Relaxed point defects in Ho6Ni16Si7 (Fm-3m)

Each is one defect in a periodic cell, named by the atoms that it adds and removes. Nearby atoms may have rearranged, and its site needn't be the most stable one. Unless it was free, the lattice is the bulk crystal's, which may come from another functional.

One interstitial C atom (CHo6Ni16Si7), relaxed in r2SCAN with the lattice free:
30
Lattice="5.8282 0 -5.8282 -5.8282 -5.8282 0 0 5.8282 -5.8282" pbc="T T T"
Ni 2.045 2.043 -9.677
Ni 3.844 3.841 -9.677
Ho 0.03 0.028 -9.284
Ni 3.844 2.043 -7.879
Ni 2.045 3.841 -7.879
Ni -1.384 -1.386 -7.278
Ni 1.445 -1.386 -7.278
Ni -1.384 1.443 -7.278
Ni 1.445 1.443 -7.278
Ho 0.03 -3.393 -5.864
Si -2.884 -2.886 -5.864
Ho -3.39 0.028 -5.864
Si 0.03 0.028 -5.864
Ho 3.451 0.028 -5.864
Ho 0.03 3.449 -5.864
Ni -1.384 -1.386 -4.449
Ni 1.445 -1.386 -4.449
Ni -1.384 1.443 -4.449
Ni 1.445 1.443 -4.449
Ni -1.985 -3.785 -3.849
Ni -3.783 -1.987 -3.849
Si -2.884 -5.8 -2.95
Si -5.798 -2.886 -2.95
Si 0.03 -2.886 -2.95
Si -2.884 0.028 -2.95
Ho 0.03 0.028 -2.443
Ni -3.783 -3.785 -2.05
Ni -1.985 -1.987 -2.05
C -5.798 -5.8 -0.035
Si -2.884 -2.886 -0.035
